Relaxed structures: R-3m B13C2(01-12) on Fm-3m Cu(100)

3 cells of B13C2(01-12) on 14 of Cu(100), with [01-1-1] along [011]; the film is strained by +4.3% and −2.5% in the plane and −0.1% along its normal. The learned potential PET-MAD placed the film on the substrate, for up to three pairs of terminations. DFT then relaxed up to 6 Å on each side of the interface, with the rest of the substrate held and the rest of the film rigid, and the same atoms of each slab alone.

The interface (117 B, 18 C and 98 Cu atoms), relaxed in r2SCAN+rVV10:
233
Lattice="5.0479 0 0 0 17.6675 0 0 0 35.84" pbc="T T F"
Cu 0 -0.001 6.814
Cu 2.524 -0.001 6.814
Cu 0 2.523 6.814
Cu 2.524 2.523 6.814
Cu 0 5.047 6.814
Cu 2.524 5.047 6.814
Cu 0 7.571 6.814
Cu 2.524 7.571 6.814
Cu 0 10.095 6.814
Cu 2.524 10.095 6.814
Cu 0 12.618 6.814
Cu 2.524 12.618 6.814
Cu 0 15.142 6.814
Cu 2.524 15.142 6.814
Cu 1.261 1.261 8.532
Cu 3.785 1.261 8.532
Cu 1.261 3.784 8.532
Cu 3.785 3.784 8.532
Cu 1.261 6.308 8.532
Cu 3.785 6.308 8.532
Cu 1.261 8.832 8.532
Cu 3.785 8.832 8.532
Cu 1.261 11.356 8.532
Cu 3.785 11.356 8.532
Cu 1.261 13.88 8.532
Cu 3.785 13.88 8.532
Cu 1.261 16.404 8.532
Cu 3.785 16.404 8.532
Cu 0.001 0.001 10.31
Cu 2.525 0.001 10.31
Cu 0.001 2.525 10.31
Cu 2.525 2.525 10.31
Cu 0.001 5.049 10.31
Cu 2.525 5.049 10.31
Cu 0.001 7.573 10.31
Cu 2.525 7.573 10.31
Cu 0.001 10.097 10.31
Cu 2.525 10.097 10.31
Cu 0.001 12.62 10.31
Cu 2.525 12.62 10.31
Cu 0.001 15.145 10.31
Cu 2.525 15.145 10.31
Cu 1.262 1.262 12.064
Cu 3.786 1.262 12.064
Cu 1.262 3.786 12.064
Cu 3.786 3.786 12.064
Cu 1.262 6.31 12.064
Cu 3.786 6.31 12.064
Cu 1.262 8.834 12.064
Cu 3.786 8.834 12.064
Cu 1.262 11.358 12.064
Cu 3.786 11.358 12.064
Cu 1.262 13.882 12.064
Cu 3.786 13.882 12.064
Cu 1.262 16.406 12.064
Cu 3.786 16.406 12.064
Cu 2.499 0.002 13.834
Cu 5.006 0.001 13.789
Cu 5.034 2.528 13.834
Cu 0.012 5.059 13.814
Cu 2.543 5.051 13.839
Cu 0.033 7.57 13.849
Cu 0.027 10.096 13.847
Cu 0.002 12.612 13.803
Cu 2.536 12.618 13.835
Cu 5.031 15.144 13.833
Cu 2.493 2.529 13.889
Cu 2.559 7.572 13.856
Cu 2.553 10.095 13.86
Cu 2.486 15.143 13.891
Cu 1.141 1.206 15.592
Cu 3.782 1.209 15.603
Cu 3.818 3.791 15.598
Cu 1.199 3.89 15.613
Cu 1.326 6.301 15.634
Cu 3.888 6.265 15.623
Cu 1.299 8.828 15.615
Cu 3.85 8.834 15.631
Cu 1.293 11.378 15.619
Cu 3.873 11.419 15.614
Cu 1.182 13.777 15.601
Cu 3.811 13.879 15.595
Cu 1.135 16.478 15.592
Cu 3.775 16.453 15.607
Cu 2.413 2.462 17.036
Cu 2.388 15.179 17.02
Cu 2.591 10.229 17.247
Cu 2.627 7.455 17.306
Cu 0.099 7.594 17.447
Cu 0.065 10.089 17.443
Cu 4.942 2.62 17.521
Cu 2.734 4.981 17.494
Cu 2.705 12.704 17.498
Cu 4.927 15.092 17.516
Cu 2.441 17.647 17.488
Cu 5.006 0.025 17.601
Cu 0.208 5.159 17.656
Cu 0.191 12.547 17.672
B 3.057 3.038 18.794
B 3.031 8.902 18.755
B 3.069 14.779 18.8
B 1.509 13.915 18.937
B 1.544 2.161 18.981
B 1.498 3.895 18.952
B 1.512 8.045 18.997
B 1.517 9.764 18.997
B 1.55 15.66 18.966
C 3.625 0.072 19.206
C 3.638 5.936 19.211
C 3.643 11.876 19.212
B 3.018 1.513 19.745
B 3.025 7.394 19.71
B 3.028 10.417 19.709
B 3.006 4.516 19.752
B 3.011 13.297 19.755
B 3.019 16.298 19.75
B 4.805 0.068 20.017
B 4.852 5.926 19.985
B 4.848 11.891 19.996
B 0.557 3.009 20.168
B 0.554 8.907 20.176
B 3.946 8.906 20.234
B 0.563 14.803 20.159
B 3.945 3.014 20.256
B 3.951 14.799 20.257
B 1.5 1.501 20.64
B 1.509 7.388 20.646
B 1.511 10.426 20.642
B 1.501 16.309 20.64
B 1.496 4.524 20.659
B 1.5 13.291 20.654
C 0.803 0.071 21.021
C 0.812 5.959 21.029
C 0.816 11.855 21.03
B 3.004 9.838 21.45
B 2.992 2.074 21.462
B 2.992 3.943 21.473
B 3.003 7.976 21.452
B 2.993 13.868 21.472
B 2.993 15.74 21.464
B 1.467 3.012 21.678
B 1.477 8.907 21.673
B 1.469 14.8 21.675
B 0.079 0.072 22.469
B 0.077 5.961 22.468
B 0.079 11.852 22.469
B 3.602 1 22.699
B 3.6 5.034 22.697
B 3.603 6.889 22.692
B 3.603 10.924 22.692
B 3.601 12.779 22.697
B 3.601 16.812 22.699
C 0.698 3.016 23.079
C 0.701 8.907 23.075
C 0.699 14.797 23.076
B 0.049 1.572 23.51
B 0.049 4.462 23.51
B 0.049 7.461 23.51
B 0.049 10.351 23.51
B 0.049 13.351 23.51
B 0.049 16.24 23.51
B 2.678 0.073 23.907
B 2.678 5.963 23.907
B 2.678 11.852 23.907
B 0.956 0.073 24.033
B 1.821 3.017 23.968
B 0.956 5.962 24.033
B 1.821 8.906 23.968
B 0.956 11.851 24.033
B 1.821 14.795 23.968
B 3.586 1.568 24.432
B 3.585 4.466 24.432
B 3.586 7.457 24.432
B 3.585 10.355 24.432
B 3.586 13.347 24.432
B 3.585 16.244 24.432
C 2.936 3.017 24.863
C 2.936 8.906 24.863
C 2.936 14.795 24.863
B 0.036 1.016 25.247
B 0.034 5.02 25.248
B 0.036 6.905 25.247
B 0.034 10.909 25.248
B 0.036 12.794 25.247
B 0.034 16.798 25.248
B 3.553 0.074 25.448
B 3.553 5.964 25.448
B 3.553 11.853 25.448
B 2.182 3.016 26.27
B 2.182 8.905 26.27
B 2.182 14.794 26.27
B 0.64 2.095 26.489
B 0.643 3.94 26.488
B 0.64 7.985 26.489
B 0.643 9.829 26.488
B 0.64 13.874 26.489
B 0.643 15.719 26.488
C 2.77 0.075 26.846
C 2.77 5.964 26.846
C 2.77 11.853 26.846
B 2.144 1.49 27.266
B 2.143 4.545 27.261
B 2.144 7.379 27.266
B 2.143 10.434 27.261
B 2.144 13.269 27.266
B 2.143 16.323 27.261
B 4.754 3.021 27.714
B 4.754 8.91 27.714
B 4.754 14.8 27.714
B 3.12 3.018 27.765
B 3.12 8.907 27.765
B 3.12 14.796 27.765
B 3.782 0.077 27.871
B 3.782 5.966 27.871
B 3.782 11.855 27.871
B 0.626 1.482 28.254
B 0.629 4.553 28.253
B 0.626 7.372 28.254
B 0.629 10.442 28.253
B 0.626 13.261 28.254
B 0.629 16.331 28.253
C 5.042 0.074 28.479
C 5.042 5.963 28.479
C 5.042 11.852 28.479
B 2.079 2.211 28.854
B 2.081 3.828 28.85
B 2.079 8.1 28.854
B 2.081 9.717 28.85
B 2.079 13.989 28.854
B 2.081 15.607 28.85
B 0.699 3.021 29.108
B 0.699 8.91 29.108
B 0.699 14.799 29.108

The strained slab of R-3m B13C2(01-12) alone (117 B and 18 C atoms), relaxed in r2SCAN+rVV10:
135
Lattice="5.0479 0 0 0 17.6675 0 0 0 24" pbc="T T F"
B 2.93 3.022 6.84
B 2.93 8.911 6.84
B 2.93 14.8 6.84
B 1.553 2.221 7.06
B 1.553 3.822 7.06
B 1.553 8.11 7.06
B 1.553 9.711 7.06
B 1.553 13.999 7.06
B 1.553 15.6 7.06
C 3.634 0.077 7.413
C 3.634 5.966 7.413
C 3.635 11.855 7.413
B 3.004 1.492 7.694
B 3.004 4.551 7.695
B 3.004 7.382 7.694
B 3.003 10.44 7.695
B 3.004 13.271 7.694
B 3.004 16.329 7.695
B 4.927 0.076 8.008
B 4.927 5.965 8.008
B 4.927 11.855 8.008
B 0.534 3.021 8.186
B 3.93 3.022 8.236
B 0.534 8.91 8.186
B 3.93 8.911 8.236
B 0.534 14.8 8.186
B 3.93 14.8 8.236
B 1.475 1.495 8.662
B 1.475 4.548 8.662
B 1.475 7.384 8.662
B 1.474 10.437 8.662
B 1.475 13.274 8.662
B 1.475 16.326 8.662
C 0.838 0.077 9.095
C 0.838 5.966 9.095
C 0.838 11.855 9.095
B 2.997 2.087 9.469
B 2.997 3.956 9.469
B 2.997 7.976 9.469
B 2.996 9.845 9.469
B 2.997 13.865 9.469
B 2.997 15.734 9.469
B 1.467 3.021 9.697
B 1.467 8.91 9.697
B 1.467 14.8 9.697
B 0.091 0.077 10.514
B 0.091 5.966 10.514
B 0.091 11.855 10.514
B 3.606 1.015 10.714
B 3.606 5.027 10.713
B 3.606 6.905 10.714
B 3.606 10.916 10.713
B 3.606 12.794 10.714
B 3.606 16.805 10.713
C 0.706 3.021 11.104
C 0.706 8.911 11.104
C 0.706 14.8 11.104
B 0.055 1.576 11.539
B 0.055 4.466 11.539
B 0.055 7.465 11.539
B 0.055 10.355 11.539
B 0.055 13.355 11.539
B 0.055 16.244 11.539
B 2.685 0.077 11.936
B 2.685 5.967 11.936
B 2.685 11.856 11.936
B 1.828 3.021 11.997
B 1.828 8.91 11.997
B 1.828 14.8 11.997
B 0.963 0.077 12.062
B 0.963 5.966 12.062
B 0.963 11.855 12.062
B 3.593 1.572 12.461
B 3.591 4.47 12.461
B 3.593 7.461 12.461
B 3.591 10.36 12.461
B 3.593 13.351 12.461
B 3.591 16.249 12.461
C 2.943 3.021 12.892
C 2.943 8.91 12.892
C 2.943 14.799 12.892
B 0.042 1.02 13.276
B 0.041 5.024 13.278
B 0.042 6.909 13.276
B 0.041 10.913 13.278
B 0.042 12.798 13.276
B 0.041 16.802 13.278
B 3.56 0.079 13.477
B 3.56 5.968 13.477
B 3.56 11.857 13.477
B 2.189 3.02 14.299
B 2.189 8.909 14.299
B 2.189 14.798 14.299
B 0.646 2.1 14.518
B 0.649 3.944 14.517
B 0.646 7.989 14.518
B 0.649 9.833 14.517
B 0.646 13.878 14.518
B 0.649 15.723 14.517
C 2.777 0.079 14.876
C 2.777 5.968 14.876
C 2.777 11.857 14.876
B 2.15 1.494 15.295
B 2.15 4.549 15.29
B 2.15 7.384 15.295
B 2.15 10.438 15.29
B 2.15 13.273 15.295
B 2.15 16.328 15.29
B 4.761 3.025 15.743
B 4.761 8.914 15.743
B 4.761 14.804 15.743
B 3.127 3.022 15.794
B 3.127 8.911 15.794
B 3.127 14.8 15.794
B 3.788 0.081 15.901
B 3.788 5.97 15.901
B 3.788 11.859 15.901
B 0.633 1.487 16.283
B 0.636 4.557 16.283
B 0.633 7.376 16.283
B 0.636 10.446 16.283
B 0.633 13.265 16.283
B 0.636 16.335 16.283
C 0.001 0.078 16.508
C 0.001 5.967 16.508
C 0.001 11.856 16.508
B 2.085 2.215 16.883
B 2.087 3.832 16.88
B 2.085 8.104 16.883
B 2.087 9.721 16.88
B 2.085 13.993 16.883
B 2.087 15.611 16.88
B 0.705 3.025 17.137
B 0.705 8.914 17.137
B 0.705 14.803 17.137

The interface (117 B, 18 C and 98 Cu atoms), relaxed in r2SCAN+rVV10:
233
Lattice="5.0479 0 0 0 17.6675 0 0 0 35.84" pbc="T T F"
Cu 0 -0.001 6.745
Cu 2.524 -0.001 6.745
Cu 0 2.523 6.745
Cu 2.524 2.523 6.745
Cu 0 5.047 6.745
Cu 2.524 5.047 6.745
Cu 0 7.571 6.745
Cu 2.524 7.571 6.745
Cu 0 10.095 6.745
Cu 2.524 10.095 6.745
Cu 0 12.618 6.745
Cu 2.524 12.618 6.745
Cu 0 15.142 6.745
Cu 2.524 15.142 6.745
Cu 1.261 1.261 8.463
Cu 3.785 1.261 8.463
Cu 1.261 3.784 8.463
Cu 3.785 3.784 8.463
Cu 1.261 6.308 8.463
Cu 3.785 6.308 8.463
Cu 1.261 8.832 8.463
Cu 3.785 8.832 8.463
Cu 1.261 11.356 8.463
Cu 3.785 11.356 8.463
Cu 1.261 13.88 8.463
Cu 3.785 13.88 8.463
Cu 1.261 16.404 8.463
Cu 3.785 16.404 8.463
Cu 0.001 0.001 10.241
Cu 2.525 0.001 10.241
Cu 0.001 2.525 10.241
Cu 2.525 2.525 10.241
Cu 0.001 5.049 10.241
Cu 2.525 5.049 10.241
Cu 0.001 7.573 10.241
Cu 2.525 7.573 10.241
Cu 0.001 10.097 10.241
Cu 2.525 10.097 10.241
Cu 0.001 12.62 10.241
Cu 2.525 12.62 10.241
Cu 0.001 15.145 10.241
Cu 2.525 15.145 10.241
Cu 1.262 1.262 11.995
Cu 3.786 1.262 11.995
Cu 1.262 3.786 11.995
Cu 3.786 3.786 11.995
Cu 1.262 6.31 11.995
Cu 3.786 6.31 11.995
Cu 1.262 8.834 11.995
Cu 3.786 8.834 11.995
Cu 1.262 11.358 11.995
Cu 3.786 11.358 11.995
Cu 1.262 13.882 11.995
Cu 3.786 13.882 11.995
Cu 1.262 16.406 11.995
Cu 3.786 16.406 11.995
Cu 5.035 7.564 13.743
Cu 0.004 12.624 13.708
Cu 2.527 12.624 13.747
Cu 2.535 0.016 13.76
Cu 5.047 0.014 13.761
Cu 2.527 2.525 13.794
Cu 5.044 2.526 13.798
Cu 2.515 5.037 13.805
Cu 5.031 5.032 13.793
Cu 2.523 7.556 13.759
Cu 2.546 10.091 13.818
Cu 5.042 10.083 13.782
Cu 2.537 15.146 13.8
Cu 5.04 15.156 13.772
Cu 1.267 8.781 15.504
Cu 1.233 11.433 15.496
Cu 3.841 11.444 15.521
Cu 1.215 13.822 15.516
Cu 3.815 13.834 15.52
Cu 1.277 16.439 15.493
Cu 1.268 1.228 15.578
Cu 3.777 1.25 15.585
Cu 1.281 3.778 15.572
Cu 3.759 3.758 15.636
Cu 3.76 6.311 15.554
Cu 1.196 6.363 15.554
Cu 3.81 8.741 15.58
Cu 3.802 16.465 15.566
Cu 2.514 10.219 17.007
Cu 2.483 14.987 17.095
Cu 0.126 10.053 17.209
Cu 0.096 15.224 17.22
Cu 0.035 4.952 17.301
Cu 2.398 5.411 17.336
Cu 2.443 2.341 17.423
Cu 0.062 2.461 17.363
Cu 0.041 0.079 17.465
Cu 4.956 7.451 17.526
Cu 2.442 17.563 17.511
Cu 4.926 12.646 17.568
Cu 2.32 7.816 17.707
Cu 2.36 12.594 17.725
B 3.899 9.047 18.508
B 3.926 16.468 18.518
B 3.839 10.795 18.566
B 3.824 3.187 18.664
B 3.821 14.769 18.655
B 2.345 3.949 18.806
B 3.742 4.905 18.754
B 2.432 9.753 18.935
B 2.423 15.854 18.906
B 0.946 1.021 19.453
B 0.962 6.944 19.478
B 0.969 12.791 19.493
B 4.502 0.116 19.677
B 4.51 1.937 19.674
B 4.5 6.04 19.721
B 4.494 7.835 19.708
B 4.484 11.895 19.718
B 4.487 13.685 19.735
C 1.514 3.98 20.119
C 1.531 15.747 20.136
C 1.531 9.86 20.15
B 0.927 2.507 20.513
B 0.925 5.451 20.522
B 0.917 8.399 20.539
B 0.924 11.326 20.533
B 0.924 14.272 20.527
B 0.921 17.215 20.518
B 3.54 1.021 20.894
B 3.544 6.938 20.938
B 1.878 1.026 20.966
B 2.655 3.98 21.011
B 1.88 6.923 20.991
B 1.883 12.802 20.997
B 3.553 12.794 20.957
B 2.658 15.735 21.048
B 2.655 9.87 21.065
B 4.484 2.519 21.426
B 4.482 8.414 21.449
B 4.479 17.202 21.424
B 4.493 5.437 21.452
B 4.492 11.314 21.459
B 4.496 14.286 21.461
C 3.831 3.976 21.83
C 3.848 9.865 21.847
C 3.847 15.745 21.84
B 0.933 0.1 22.231
B 0.936 1.955 22.228
B 0.941 5.992 22.241
B 0.936 7.851 22.246
B 0.941 11.869 22.247
B 0.942 13.737 22.246
B 4.441 1.028 22.438
B 4.449 6.919 22.458
B 4.457 12.803 22.465
B 3.099 3.973 23.268
B 3.099 9.862 23.268
B 3.099 15.751 23.268
B 1.551 3.036 23.495
B 1.554 4.909 23.495
B 1.551 8.925 23.495
B 1.554 10.799 23.495
B 1.551 14.814 23.495
B 1.554 16.688 23.495
C 3.689 1.029 23.872
C 3.689 6.918 23.872
C 3.689 12.807 23.872
B 3.037 2.474 24.301
B 3.037 5.473 24.302
B 3.037 8.363 24.301
B 3.037 11.362 24.302
B 3.037 14.252 24.301
B 3.037 17.251 24.302
B 0.619 3.974 24.698
B 0.619 9.863 24.698
B 0.619 15.752 24.698
B 4.81 1.028 24.759
B 3.945 3.974 24.825
B 4.81 6.918 24.759
B 3.945 9.863 24.825
B 4.81 12.807 24.759
B 3.945 15.752 24.825
B 1.543 2.478 25.213
B 1.543 5.466 25.213
B 1.543 8.367 25.213
B 1.543 11.356 25.213
B 1.543 14.256 25.213
B 1.543 17.245 25.213
C 0.907 1.027 25.616
C 0.907 6.916 25.616
C 0.907 12.805 25.616
B 3.023 3.046 26.033
B 3.024 4.901 26.032
B 3.023 8.935 26.033
B 3.024 10.79 26.032
B 3.023 14.825 26.033
B 3.024 16.679 26.032
B 1.506 3.974 26.266
B 1.506 9.863 26.266
B 1.506 15.752 26.266
B 0.085 1.029 26.991
B 0.085 6.918 26.991
B 0.085 12.807 26.991
B 3.633 0.133 27.228
B 3.636 1.924 27.228
B 3.633 6.022 27.228
B 3.636 7.814 27.228
B 3.633 11.911 27.228
B 3.636 13.703 27.228
C 0.728 3.972 27.708
C 0.728 9.861 27.708
C 0.728 15.75 27.708
B 0.103 2.506 28.025
B 0.106 5.436 28.027
B 0.103 8.395 28.025
B 0.106 11.325 28.027
B 0.103 14.284 28.025
B 0.106 17.215 28.027
B 1.042 1.025 28.422
B 1.042 6.914 28.422
B 1.042 12.804 28.422
B 2.711 1.033 28.514
B 2.711 6.922 28.514
B 2.711 12.811 28.514
B 1.792 3.988 28.703
B 1.792 9.877 28.703
B 1.792 15.766 28.703
B 3.582 2.574 28.861
B 3.574 5.368 28.855
B 3.582 8.463 28.861
B 3.574 11.257 28.855
B 3.582 14.352 28.861
B 3.574 17.146 28.855
C 3.126 3.971 29.254
C 3.126 9.86 29.254
C 3.126 15.75 29.254

The strained slab of R-3m B13C2(01-12) alone (117 B and 18 C atoms), relaxed in r2SCAN+rVV10:
135
Lattice="5.0479 0 0 0 17.6675 0 0 0 24" pbc="T T F"
B 3.77 3.127 6.727
B 3.769 9.017 6.727
B 3.77 14.906 6.726
B 4.127 4.622 6.912
B 4.127 10.512 6.913
B 4.128 16.401 6.912
B 2.273 3.546 6.951
B 2.273 9.435 6.951
B 2.273 15.324 6.951
B 4.454 0.117 7.724
B 0.841 1.018 7.728
B 4.458 1.913 7.707
B 4.454 6.006 7.724
B 0.841 6.907 7.728
B 4.458 7.802 7.707
B 4.454 11.896 7.724
B 0.841 12.797 7.728
B 4.458 13.691 7.707
C 1.496 3.981 8.102
C 1.496 9.87 8.102
C 1.497 15.759 8.101
B 2.999 3.931 8.526
B 2.999 9.82 8.526
B 2.999 15.709 8.525
B 0.919 2.503 8.565
B 0.914 5.399 8.573
B 0.919 8.393 8.565
B 0.914 11.289 8.573
B 0.919 14.283 8.565
B 0.914 17.177 8.573
B 1.885 1.008 9.048
B 3.546 1.002 8.966
B 1.885 6.897 9.048
B 3.546 6.891 8.966
B 1.885 12.787 9.048
B 3.546 12.78 8.966
B 4.476 2.5 9.47
B 4.482 5.408 9.498
B 4.476 8.39 9.47
B 4.482 11.297 9.497
B 4.476 14.279 9.47
B 4.482 17.186 9.497
C 3.792 3.954 9.805
C 3.792 9.844 9.805
C 3.792 15.733 9.805
B 0.937 0.069 10.283
B 0.938 1.949 10.28
B 0.937 5.958 10.283
B 0.938 7.838 10.28
B 0.937 11.848 10.283
B 0.938 13.727 10.28
B 4.466 1.011 10.472
B 4.466 6.9 10.472
B 4.466 12.789 10.472
B 3.1 3.956 11.265
B 3.1 9.845 11.265
B 3.1 15.734 11.265
B 1.552 3.019 11.492
B 1.555 4.892 11.493
B 1.552 8.908 11.492
B 1.555 10.781 11.493
B 1.552 14.797 11.492
B 1.555 16.671 11.493
C 3.69 1.012 11.869
C 3.69 6.901 11.869
C 3.69 12.79 11.869
B 3.038 2.456 12.299
B 3.038 5.456 12.299
B 3.038 8.345 12.299
B 3.038 11.345 12.299
B 3.038 14.235 12.299
B 3.038 17.234 12.299
B 0.62 3.957 12.696
B 0.62 9.846 12.696
B 0.62 15.735 12.696
B 4.811 1.011 12.757
B 3.946 3.956 12.822
B 4.811 6.9 12.757
B 3.946 9.846 12.822
B 4.811 12.79 12.757
B 3.946 15.735 12.822
B 1.544 2.46 13.21
B 1.544 5.449 13.21
B 1.544 8.35 13.21
B 1.544 11.338 13.21
B 1.544 14.239 13.21
B 1.544 17.228 13.21
C 0.908 1.009 13.613
C 0.908 6.899 13.613
C 0.908 12.788 13.613
B 3.024 3.029 14.03
B 3.025 4.884 14.029
B 3.024 8.918 14.03
B 3.025 10.773 14.029
B 3.024 14.807 14.03
B 3.025 16.662 14.029
B 1.507 3.957 14.264
B 1.507 9.846 14.264
B 1.507 15.735 14.264
B 0.086 1.012 14.988
B 0.086 6.901 14.988
B 0.086 12.79 14.988
B 3.634 0.116 15.225
B 3.637 1.907 15.225
B 3.634 6.005 15.225
B 3.637 7.796 15.225
B 3.634 11.894 15.225
B 3.637 13.685 15.225
C 0.729 3.954 15.705
C 0.729 9.844 15.705
C 0.729 15.733 15.705
B 0.104 2.489 16.022
B 0.107 5.419 16.024
B 0.104 8.378 16.022
B 0.107 11.308 16.024
B 0.104 14.267 16.022
B 0.107 17.198 16.024
B 1.043 1.008 16.419
B 1.043 6.897 16.419
B 1.043 12.786 16.419
B 2.712 1.015 16.511
B 2.712 6.905 16.511
B 2.712 12.794 16.511
B 1.793 3.971 16.7
B 1.793 9.86 16.7
B 1.793 15.749 16.7
B 3.583 2.556 16.858
B 3.575 5.35 16.852
B 3.583 8.445 16.858
B 3.575 11.24 16.852
B 3.583 14.335 16.858
B 3.575 17.129 16.852
C 3.127 3.954 17.252
C 3.127 9.843 17.252
C 3.127 15.732 17.252

The interface (117 B, 18 C and 98 Cu atoms), relaxed in r2SCAN+rVV10:
233
Lattice="5.0479 0 0 0 17.6675 0 0 0 35.84" pbc="T T F"
Cu 0 -0.001 6.768
Cu 2.524 -0.001 6.768
Cu 0 2.523 6.768
Cu 2.524 2.523 6.768
Cu 0 5.047 6.768
Cu 2.524 5.047 6.768
Cu 0 7.571 6.768
Cu 2.524 7.571 6.768
Cu 0 10.095 6.768
Cu 2.524 10.095 6.768
Cu 0 12.618 6.768
Cu 2.524 12.618 6.768
Cu 0 15.142 6.768
Cu 2.524 15.142 6.768
Cu 1.261 1.261 8.486
Cu 3.785 1.261 8.486
Cu 1.261 3.784 8.486
Cu 3.785 3.784 8.486
Cu 1.261 6.308 8.486
Cu 3.785 6.308 8.486
Cu 1.261 8.832 8.486
Cu 3.785 8.832 8.486
Cu 1.261 11.356 8.486
Cu 3.785 11.356 8.486
Cu 1.261 13.88 8.486
Cu 3.785 13.88 8.486
Cu 1.261 16.404 8.486
Cu 3.785 16.404 8.486
Cu 0.001 0.001 10.263
Cu 2.525 0.001 10.263
Cu 0.001 2.525 10.263
Cu 2.525 2.525 10.263
Cu 0.001 5.049 10.263
Cu 2.525 5.049 10.263
Cu 0.001 7.573 10.263
Cu 2.525 7.573 10.263
Cu 0.001 10.097 10.263
Cu 2.525 10.097 10.263
Cu 0.001 12.62 10.263
Cu 2.525 12.62 10.263
Cu 0.001 15.145 10.263
Cu 2.525 15.145 10.263
Cu 1.262 1.262 12.017
Cu 3.786 1.262 12.017
Cu 1.262 3.786 12.017
Cu 3.786 3.786 12.017
Cu 1.262 6.31 12.017
Cu 3.786 6.31 12.017
Cu 1.262 8.834 12.017
Cu 3.786 8.834 12.017
Cu 1.262 11.358 12.017
Cu 3.786 11.358 12.017
Cu 1.262 13.882 12.017
Cu 3.786 13.882 12.017
Cu 1.262 16.406 12.017
Cu 3.786 16.406 12.017
Cu 2.565 7.574 13.743
Cu 2.46 -0.001 13.792
Cu 2.523 2.497 13.753
Cu 5.045 2.505 13.79
Cu 0.044 5.04 13.811
Cu 2.563 5.044 13.787
Cu 0.058 7.574 13.77
Cu 0.044 10.106 13.811
Cu 2.562 10.102 13.787
Cu 2.523 12.649 13.754
Cu 5.045 12.642 13.79
Cu 2.46 15.146 13.792
Cu 4.986 15.15 13.827
Cu 4.986 17.663 13.827
Cu 1.364 3.707 15.523
Cu 3.819 3.741 15.529
Cu 3.857 6.357 15.516
Cu 3.854 8.791 15.518
Cu 1.364 11.443 15.525
Cu 3.818 11.407 15.528
Cu 1.185 1.259 15.61
Cu 3.636 1.277 15.597
Cu 1.382 6.37 15.562
Cu 1.381 8.78 15.564
Cu 1.185 13.892 15.611
Cu 3.636 13.872 15.598
Cu 1.191 16.408 15.611
Cu 3.621 16.407 15.585
Cu 0.246 5.013 17.076
Cu 0.244 10.135 17.078
Cu 4.857 0.021 17.254
Cu 2.69 5.101 17.274
Cu 2.688 10.055 17.276
Cu 4.856 15.125 17.262
Cu 4.916 2.438 17.397
Cu 4.947 7.575 17.424
Cu 4.917 12.71 17.395
Cu 2.308 0.078 17.583
Cu 2.331 2.574 17.563
Cu 2.331 12.59 17.564
Cu 2.306 15.085 17.585
Cu 2.432 7.579 17.718
C 4.154 4.692 18.634
C 4.154 10.48 18.633
B 1.2 16.419 18.839
C 4.666 16.419 18.873
B 3.705 3.23 19.026
B 3.63 6.129 19.029
B 3.63 9.042 19.029
B 3.705 11.94 19.028
B 3.871 0.061 19.126
B 3.871 15.111 19.129
B 1.259 1.714 19.291
B 0.399 4.708 19.27
B 0.398 10.463 19.271
B 1.259 13.458 19.29
B 4.631 1.722 19.41
B 4.631 13.451 19.407
B 1.192 7.586 19.463
B 4.557 7.586 19.468
B 2.18 0.159 19.764
B 2.179 3.18 19.831
B 2.179 11.993 19.831
B 2.179 15.013 19.765
B 2.132 6.113 19.888
B 2.131 9.061 19.888
C 1.495 4.625 20.206
C 1.495 10.548 20.206
C 1.572 16.42 20.363
B 3.694 0.778 20.662
B 3.663 2.616 20.668
B 3.651 6.66 20.701
B 3.651 8.513 20.7
B 3.663 12.557 20.668
B 3.694 14.393 20.663
B 2.107 1.691 20.827
B 2.106 13.482 20.827
B 2.11 7.586 20.924
B 0.763 4.638 21.671
B 0.763 10.535 21.671
B 0.77 16.42 21.687
B 4.281 3.708 21.898
B 4.28 5.564 21.899
B 4.279 9.609 21.899
B 4.281 11.465 21.898
B 4.3 15.485 21.895
B 4.3 17.355 21.895
C 1.397 1.685 22.256
C 1.365 7.587 22.309
C 1.397 13.488 22.256
B 0.731 0.242 22.719
B 0.734 3.153 22.702
B 0.727 6.121 22.715
B 0.726 9.051 22.715
B 0.734 12.02 22.702
B 0.731 14.931 22.719
B 3.363 4.64 23.122
B 3.363 10.534 23.122
B 3.354 16.421 23.116
B 2.519 1.697 23.166
B 1.654 4.643 23.231
B 2.519 7.587 23.166
B 1.654 10.532 23.231
B 2.519 13.476 23.166
B 1.654 16.421 23.231
B 4.285 0.248 23.631
B 4.283 3.147 23.631
B 4.285 6.138 23.631
B 4.283 9.036 23.631
B 4.285 12.027 23.631
B 4.283 14.925 23.631
C 3.635 1.697 24.061
C 3.635 7.586 24.061
C 3.635 13.475 24.061
B 0.721 3.708 24.438
B 0.722 5.575 24.436
B 0.721 9.598 24.438
B 0.722 11.464 24.436
B 0.721 15.487 24.438
B 0.722 17.353 24.436
B 4.221 4.642 24.663
B 4.221 10.531 24.663
B 4.221 16.42 24.663
B 2.874 1.697 25.461
B 2.874 7.586 25.461
B 2.874 13.476 25.461
B 1.337 2.63 25.646
B 1.337 8.519 25.646
B 1.337 14.408 25.646
B 1.338 0.761 25.653
B 1.338 6.65 25.653
B 1.338 12.54 25.653
C 3.507 4.64 26.106
C 3.507 10.53 26.106
C 3.507 16.419 26.106
B 2.832 0.202 26.433
B 2.829 3.191 26.428
B 2.832 6.091 26.433
B 2.829 9.08 26.428
B 2.832 11.981 26.433
B 2.829 14.97 26.428
B 0.405 1.698 26.9
B 0.405 7.588 26.9
B 0.405 13.477 26.9
B 3.783 1.704 26.957
B 3.783 7.593 26.957
B 3.783 13.482 26.957
B 4.326 4.584 27.348
B 4.326 10.473 27.348
B 4.326 16.362 27.348
B 1.351 0.204 27.37
B 1.363 3.192 27.363
B 1.351 6.093 27.37
B 1.363 9.082 27.363
B 1.351 11.982 27.37
B 1.363 14.971 27.363
C 0.784 4.658 27.818
C 0.784 10.548 27.818
C 0.784 16.437 27.818
B 2.852 0.814 28.195
B 2.846 2.614 28.211
B 2.852 6.703 28.195
B 2.846 8.504 28.211
B 2.852 12.592 28.195
B 2.846 14.393 28.211
B 1.407 1.713 28.253
B 1.407 7.603 28.253
B 1.407 13.492 28.253
B 5.013 4.295 28.964
B 3.224 5.326 28.994
B 5.013 10.184 28.964
B 3.224 11.215 28.994
B 5.013 16.073 28.964
B 3.224 17.104 28.994
B 3.543 3.821 29.177
B 3.543 9.711 29.177
B 3.543 15.6 29.177
